Relaxed surfaces of RbSeS3Zr2 (Cmcm)

Miller indices refer to the conventional cell with roughly a = 3.8 Å, b = 17.4 Å, c = 12.1 Å. A slab's termination, or an adsorbate's site, needn't be the most stable one. Unless it was free, the lattice is the bulk crystal's, which may come from another functional.

A (010) slab (8 Rb, 24 S, 8 Se and 16 Zr atoms, net moment 3.1 μB), relaxed in r2SCAN+rVV10:
56
Lattice="7.4231 0 0 0 12.1864 0 0 0 33.2102" pbc="T T F"
Rb 0 6.19 8.174
Rb 3.712 12.089 8.174
Se 0 9.141 9.506
Se 3.712 9.139 9.506
S 1.868 0.077 10.722
S 5.555 0.077 10.722
S 1.843 6.016 10.722
S 5.58 6.016 10.722
Zr 3.712 7.569 11.571
Zr 0 10.711 11.571
Zr 0 7.6 11.685
Zr 3.712 10.68 11.685
S 0 3.048 11.84
S 3.712 3.045 11.84
S 1.856 9.14 12.688
S 5.567 9.14 12.688
Zr 1.855 1.493 12.908
Zr 5.568 1.493 12.908
Zr 1.856 4.601 12.908
Zr 5.567 4.601 12.908
S 0 6.155 13.847
S 3.712 6.176 13.803
S 0 12.103 13.803
S 3.712 12.125 13.847
Se 1.856 3.047 15.021
Se 5.567 3.047 15.021
Rb 1.842 0 16.605
Rb 5.581 0 16.605
Rb 1.869 6.093 16.605
Rb 5.554 6.093 16.605
Se 1.856 9.14 18.189
Se 5.567 9.14 18.189
S 0 0.083 19.407
S 3.712 0.062 19.363
S 0 6.032 19.363
S 3.712 6.01 19.407
Zr 1.856 7.586 20.302
Zr 5.567 7.586 20.302
Zr 1.855 10.694 20.302
Zr 5.568 10.694 20.302
S 1.856 3.047 20.522
S 5.567 3.047 20.522
S 0 9.139 21.37
S 3.712 9.141 21.37
Zr 3.712 1.507 21.526
Zr 0 4.586 21.526
Zr 0 1.476 21.639
Zr 3.712 4.617 21.639
S 1.843 6.17 22.488
S 5.58 6.17 22.488
S 1.868 12.11 22.488
S 5.555 12.11 22.488
Se 0 3.045 23.704
Se 3.712 3.048 23.704
Rb 3.712 0.097 25.037
Rb 0 5.996 25.037

A (132) slab (8 Rb, 24 S, 8 Se and 16 Zr atoms, net moment 3.8 μB), relaxed in r2SCAN+rVV10 with the first 16 atoms held:
56
Lattice="10.2911 0 0 4.0158 13.6925 0 0 0 27.177" pbc="T T F"
Zr 9.392 11.176 11.912
Zr 7.426 0.553 12.487
Se 5.604 8.896 12.965
S 9.285 8.822 13.108
Zr 7.384 6.995 13.277
S 5.595 5.126 13.506
Rb 2.259 5.153 13.588
S 11.223 11.917 13.615
Rb 4.267 11.999 13.588
S 7.603 12.082 13.562
S 9.215 5.18 13.671
Zr 7.426 3.311 13.9
S 5.525 1.484 14.069
Se 9.206 1.41 14.212
Zr 7.384 9.753 14.69
Zr 9.434 12.823 15.265
Rb 6.658 6.177 7.498
S 8.023 0.518 7.846
Se 3.21 5.693 7.994
S 9.913 7.633 8.031
S 9.069 4.241 8.343
Zr 11.173 5.617 8.791
Zr 9.02 2.075 9.572
Zr 11.612 12.564 9.58
Se 7.659 10.376 10.094
Rb 3.781 8.196 10.273
Zr 9.366 8.38 10.313
S 11.313 10.224 10.275
Se 0.962 3.158 10.589
Rb 2.521 0.156 10.726
S 7.477 6.641 10.696
S 9.694 13.506 10.718
S 13.446 13.494 10.887
S 11.078 6.6 11.075
Zr 9.131 4.778 11.165
S 7.41 2.873 11.277
S 7.363 7.401 15.902
Zr 5.485 5.55 16.021
Se 3.592 7.468 15.981
S 3.673 3.686 16.243
S 5.431 10.61 16.286
S 9.171 10.458 16.438
S 7.278 3.72 16.473
Rb 12.346 10.366 16.505
Zr 5.498 1.853 16.81
S 3.52 0.016 16.904
Se 11.242 13.593 17.061
Rb 10.366 1.929 17.326
Zr 5.607 8.263 17.435
Zr 7.289 11.377 17.646
Zr 3.68 4.247 18.639
S 5.392 6.06 18.697
Rb 8.762 6.092 18.858
S 4.932 2.289 19.214
S 6.858 9.572 19.243
Se 1.326 4.4 19.353

A (021) slab (8 Rb, 24 S, 8 Se and 16 Zr atoms, net moment 4.6 μB), relaxed in r2SCAN+rVV10:
56
Lattice="7.4231 0 0 1.8558 14.9472 0 0 0 30.013" pbc="T T F"
Rb 1.855 14.858 8.109
S 3.71 8.348 9.074
S 7.425 8.346 9.077
S 3.711 4.819 9.315
S 7.423 4.816 9.308
Zr 1.857 6.732 9.555
Zr 5.566 6.734 9.552
S 1.836 1.661 10.142
S 5.587 1.664 10.142
Se 1.856 13.389 11.028
Se 5.567 13.384 10.999
Zr 1.857 4.072 11.084
Zr 5.565 4.075 11.084
Rb 5.565 10.019 11.42
Rb 1.856 10.002 11.454
Zr 3.712 0.92 11.741
Zr 7.423 0.964 11.853
Se 1.856 6.599 12.06
Se 5.567 6.604 12.054
S 3.712 3.36 12.73
S 7.422 3.403 12.756
S 1.87 0.296 13.579
S 5.553 0.296 13.58
Zr 1.856 13.362 13.637
Zr 5.566 13.354 13.623
S 3.712 11.545 13.777
S 7.422 11.541 13.771
Rb 1.87 5 15.01
Rb 5.553 5.024 15.003
S 1.857 13.429 16.242
S 5.567 13.426 16.236
S 1.87 9.727 16.433
S 5.553 9.728 16.434
Zr 3.713 11.616 16.39
Zr 7.423 11.608 16.376
S 7.424 6.62 17.257
S 3.711 6.664 17.283
Se 1.856 3.419 17.959
Se 5.567 3.424 17.953
Zr 7.423 9.059 18.16
Zr 3.711 9.104 18.272
Rb 1.858 0.005 18.593
Rb 5.567 0.022 18.559
Zr 1.858 5.948 18.929
Zr 5.566 5.951 18.929
Se 3.712 11.587 19.014
Se 7.423 11.582 18.985
S 1.836 8.36 19.871
S 5.587 8.362 19.871
Zr 1.857 3.29 20.461
Zr 5.566 3.292 20.458
S 3.712 5.204 20.698
S 7.423 5.207 20.705
S 3.713 1.675 20.939
S 7.422 1.677 20.936
Rb 7.424 10.112 21.904

A (151) slab (10 Rb, 30 S, 10 Se and 20 Zr atoms, net moment 5.6 μB), relaxed in r2SCAN+rVV10 with the first 31 atoms held:
70
Lattice="12.7391 0 0 -2.7034 12.3976 0 0 0 29.7358" pbc="T T F"
Zr 3.315 0.914 12.259
Rb 3.666 6.355 12.389
Zr 4.017 11.796 12.519
Se 0.752 4.61 12.907
S 9.013 10.846 12.895
Zr 9.685 0.045 13.15
S 4.265 3.161 13.147
S 7.662 1.738 13.31
Rb 9.495 7.626 13.629
S 1.292 1.117 13.947
Zr 12.009 2.81 14.107
S 1.986 12.091 14.11
Se 5.499 10.642 14.35
S 9.977 4.407 14.362
Zr 2.234 3.456 14.738
Rb 2.585 8.897 14.868
Zr 5.639 1.941 14.998
S 10.635 0.99 15.374
Se -0.33 7.152 15.386
Zr 8.603 2.587 15.628
S 3.184 5.703 15.626
S 6.581 4.28 15.788
Rb 8.414 10.168 16.107
S 0.211 3.659 16.426
S 3.608 2.236 16.589
Zr 10.927 5.352 16.586
Se 7.121 0.787 16.828
S 8.896 6.949 16.84
Zr 1.152 5.998 17.216
Rb 1.503 11.439 17.347
Zr 4.558 4.483 17.477
Rb 0.784 1.19 7.38
Se 0.051 11.104 7.73
S 3.574 9.786 8.158
S 9.427 11.516 9.415
Zr -1.233 9.826 9.599
Zr 1.689 10.486 9.713
S 0.577 8.178 9.774
Zr 4.859 9.564 10.134
Se 1.85 2.068 10.343
Rb -0.979 5.41 10.347
S 9.793 8.111 10.368
S 5.272 0.446 10.606
Se 6.473 7.696 10.688
Rb 6.595 3.448 10.817
Zr 8.168 9.92 10.775
S 6.092 11.576 10.833
Zr 0.352 0.381 11.623
S -0.351 10.966 11.596
S 3.054 9.508 11.759
S 11.045 1.888 11.858
S 9.551 3.511 17.848
S 2.072 8.308 17.998
S 5.553 6.848 18.094
Zr 7.527 5.022 18.154
S -0.925 6.178 18.92
Zr 9.723 7.868 18.978
S 2.632 4.998 19.117
S 8.117 9.678 19.3
Se -1.285 9.99 19.313
Se 6.035 3.336 19.387
Rb 8.941 0.15 19.471
Zr 0.337 8.13 19.697
Zr 3.536 7.362 20.003
S 4.652 9.634 19.972
Zr 6.443 7.948 20.131
S 8.487 6.262 20.304
S 1.674 7.88 21.641
Rb 3.746 3.601 21.785
Se 5.185 6.554 21.902

A (111) slab (6 Rb, 18 S, 6 Se and 12 Zr atoms, net moment 1.5 μB), relaxed in r2SCAN+rVV10 with the first 17 atoms held:
42
Lattice="8.8518 0 0 0.7781 12.7153 0 0 0 26.2449" pbc="T T F"
S 3.796 8.527 11.339
Rb 8.852 11.68 11.428
S 4.278 2.116 11.518
S 2.322 5.215 12.003
Zr 2.845 0.178 12.6
Se 0.776 1.789 12.617
S 5.752 11.386 12.628
Zr 4.451 6.461 12.85
Rb 8.074 4.804 13.167
Zr 2.845 3.147 13.484
Se 6.52 7.819 13.717
Zr 4.451 9.431 13.734
S 2.322 10.937 13.707
S 4.974 4.393 14.332
S 3.018 7.492 14.817
Rb 8.074 10.644 14.906
S 3.5 1.081 14.996
Rb 7.767 1.398 7.564
S 5.101 2.965 8.18
S 3.29 6.14 8.244
Se 6.733 8.856 8.925
Se 1.571 2.758 8.993
S 6.447 12.27 9.136
Zr 3.744 1.24 9.297
Rb 9.034 6.073 9.327
Zr 4.906 7.246 9.604
Zr 3.639 4.157 9.883
S 3.091 11.913 10.144
Zr 5.165 10.574 10.353
S 5.811 5.371 10.868
S 1.621 4.222 15.542
Zr 2.887 11.749 16.013
S 4.925 10.417 16.191
Zr 3.899 5.445 16.471
Zr 2.59 2.369 16.804
Zr 3.383 8.433 17.05
S 1.529 10.096 17.155
Se 5.68 7.102 17.315
Se 0.888 0.776 17.696
S 4.323 3.51 18.009
Rb 8.14 4.95 18.017
S 2.215 6.578 18.062

A (131) slab (8 Rb, 24 S, 8 Se and 16 Zr atoms, net moment 3.5 μB), relaxed in r2SCAN+rVV10 with the first 21 atoms held:
56
Lattice="10.2911 0 0 2.0079 12.5799 0 0 0 28.0832" pbc="T T F"
Zr 9.392 11.209 11.819
Zr 9.434 4.752 12.471
S 7.603 9.437 12.455
Rb 4.267 9.482 12.53
Zr 7.384 1.631 12.588
S 11.223 9.526 12.604
Zr 9.434 7.754 13.24
S 7.532 6.009 13.808
Rb 2.259 2.804 14.042
S 5.595 2.879 13.998
Se 11.214 5.969 13.965
S 9.215 2.73 14.085
Se 5.604 12.22 14.119
S 9.285 12.18 14.275
Zr 7.384 10.435 14.843
Zr 7.426 3.978 15.495
S 5.595 8.663 15.479
Zr 5.376 0.857 15.612
Rb 2.259 8.707 15.554
S 9.215 8.751 15.628
Zr 7.426 6.979 16.264
Rb 6.654 4.085 7.748
S 9.945 4.259 7.765
Se 7.879 1 7.921
S 1.195 0.913 8.545
Rb 5.863 11.626 8.719
Zr 11.61 11.978 9.06
S 9.722 10.162 9.369
Zr 9.615 2.312 9.455
Se 2.896 6.702 9.468
Zr 11.064 5.333 9.578
S 2.987 10.096 9.566
Zr 11.422 8.676 10.284
S 9.554 6.833 10.784
S 7.693 3.604 10.888
Se 5.668 0.44 11.039
S 1.021 3.492 11.129
S 9.368 0.361 11.338
Rb 4.868 5.171 11.9
S 5.412 5.29 16.648
S 3.526 2.117 16.963
Se 9.158 5.184 17.055
S 7.018 2.094 17.235
S 7.289 11.338 17.284
Rb 10.265 2.069 17.85
Zr 5.394 9.548 17.774
Se 3.491 11.474 18.288
Zr 3.631 0.172 18.412
S 3.497 8.169 18.646
S 7.062 7.962 18.689
Zr 5.206 3.119 18.84
Zr 5.075 6.28 18.86
S 3.266 4.652 19.296
Rb 10.877 6.735 19.446
Se 6.735 4.668 20.161
S 4.645 1.242 20.317

A (131) slab (8 Rb, 24 S, 8 Se and 16 Zr atoms, net moment 3.7 μB), relaxed in r2SCAN+rVV10 with the first 20 atoms held:
56
Lattice="10.2911 0 0 2.0079 12.5799 0 0 0 28.2728" pbc="T T F"
Zr 9.434 4.752 12.471
S 7.603 9.437 12.455
Rb 4.267 9.482 12.53
Zr 7.384 1.631 12.588
S 11.223 9.526 12.604
Zr 9.434 7.754 13.24
S 7.532 6.009 13.808
Rb 2.259 2.804 14.042
S 5.595 2.879 13.998
Se 11.214 5.969 13.965
S 9.215 2.73 14.085
Se 5.604 12.22 14.119
S 9.285 12.18 14.275
Zr 7.384 10.435 14.843
Zr 7.426 3.978 15.495
S 5.595 8.663 15.479
Zr 5.376 0.857 15.612
Rb 2.259 8.707 15.554
S 9.215 8.751 15.628
Zr 7.426 6.979 16.264
Se 8.965 1.072 7.507
Rb 6.816 3.767 7.571
S 10.072 4.3 7.956
Zr 11.258 11.781 9.198
S 2.856 10.29 9.349
Rb 6.223 10.565 9.279
S 9.507 10.079 9.414
Zr 9.497 2.485 9.733
Zr 0.95 5.371 9.748
Se 3.054 6.856 9.671
Zr 11.379 8.623 10.31
S 9.546 6.826 10.793
Se 5.729 0.476 10.857
S 7.611 3.645 10.856
S 1.065 3.4 11.184
S 9.343 0.412 11.339
Zr 9.341 11.249 11.865
Rb 4.828 5.301 12.118
S 5.395 5.277 16.549
S 3.545 1.936 17.049
Se 9.193 5.172 16.994
S 7.072 2.069 17.192
S 7.418 11.369 17.285
Se 3.635 11.535 17.31
Rb 10.373 2.008 17.71
Zr 5.128 9.453 18.004
S 6.978 7.827 18.607
S 3.327 7.992 18.648
Zr 5.712 12.448 18.689
Zr 5.181 2.967 18.751
Zr 5.002 6.109 18.833
S 3.195 4.524 19.195
Rb 10.706 6.601 19.585
Se 6.697 4.629 20.073
S 5.57 10.557 20.158
S 4.792 1.29 20.375

A (110) slab (6 Rb, 18 S, 6 Se and 12 Zr atoms, net moment 2 μB), relaxed in r2SCAN+rVV10:
42
Lattice="8.8518 0 0 0 12.1864 0 0 0 25.6247" pbc="T T F"
Se 5.609 9.14 7.424
S 2.376 6.125 7.747
S 2.376 12.155 7.747
Rb 7.995 0.155 8.474
Rb 7.995 5.938 8.474
S 4.407 3.047 8.616
Zr 4.006 7.54 8.711
Zr 4.006 10.74 8.711
Se 0.699 3.047 9.3
Zr 2.822 1.558 9.771
Zr 2.822 4.536 9.771
S 2.77 9.14 10.15
S 4.982 0.039 10.381
S 4.982 6.054 10.381
S 1.542 6.105 11.559
S 1.542 12.175 11.559
S 3.413 3.047 11.907
Zr 3.619 7.557 12.058
Zr 3.619 10.722 12.058
Se 5.733 9.14 12.229
Rb 7.296 0 12.812
Rb 7.296 6.093 12.812
Se 0.006 3.047 13.396
Zr 2.121 1.464 13.567
Zr 2.121 4.629 13.567
S 2.326 9.14 13.718
S 4.197 0.012 14.066
S 4.197 6.081 14.066
S 0.757 6.132 15.243
S 0.757 12.148 15.243
S 2.969 3.047 15.475
Zr 2.918 7.651 15.854
Zr 2.918 10.629 15.854
Se 5.04 9.14 16.325
Zr 1.733 1.446 16.913
Zr 1.733 4.647 16.913
S 1.333 9.14 17.009
Rb 6.597 6.248 17.151
Rb 6.597 12.031 17.151
S 3.364 0.031 17.878
S 3.364 6.062 17.878
Se 0.131 3.047 18.201

A (130) slab (8 Rb, 24 S, 8 Se and 16 Zr atoms, net moment 3.8 μB), relaxed in r2SCAN+rVV10 with the first 22 atoms held:
56
Lattice="10.2911 0 0 0 12.1864 0 0 0 28.5079" pbc="T T F"
Se 5.604 3.047 11.992
S 9.285 3.047 12.154
Zr 9.434 7.59 12.249
Zr 9.434 10.689 12.249
Zr 7.384 1.497 13.137
Zr 7.384 4.596 13.137
S 7.532 9.14 13.233
Se 0.923 9.14 13.394
S 5.595 6.154 14.193
S 5.595 12.125 14.193
Rb 2.259 0 14.254
S 9.215 0.061 14.315
S 9.215 6.032 14.315
Rb 2.259 6.093 14.254
Se 3.596 3.047 15.114
S 7.278 3.047 15.275
Zr 7.426 7.59 15.371
Zr 7.426 10.689 15.371
Zr 5.376 1.497 16.259
Zr 5.376 4.596 16.259
S 5.525 9.14 16.354
Se 9.206 9.14 16.516
S 9.796 6.147 7.879
S 10.176 12.025 7.913
Rb 7.066 7.994 8.292
Se 7.796 2.942 8.694
Se 3.036 8.942 8.823
Zr 0.879 7.508 9.288
S 1.063 3.05 9.448
Zr 1.071 10.629 9.425
Rb 4.879 1.061 9.546
Zr 9.576 1.383 9.833
Zr 9.446 4.547 9.884
S 9.495 9.136 10.129
Rb 4.338 5.984 10.99
S 7.634 6.111 11.012
S 7.695 12.18 11.016
S 0.978 6.044 11.221
S 1.057 0.016 11.282
S 3.462 6.109 17.226
S 3.541 12.138 17.287
S 7.176 0.017 17.496
S 7.115 6.087 17.492
Rb 0.181 12.078 17.518
S 5.315 3.043 18.379
Zr 5.364 10.64 18.624
Zr 5.234 7.476 18.675
Rb 9.931 7.154 18.962
Zr 3.448 4.535 19.083
S 3.456 9.144 19.06
Zr 3.639 1.415 19.22
Se 1.483 2.849 19.685
Se 7.014 9.035 19.814
Rb 7.744 1.9 20.215
S 5.014 0.053 20.629
S 4.634 5.932 20.595
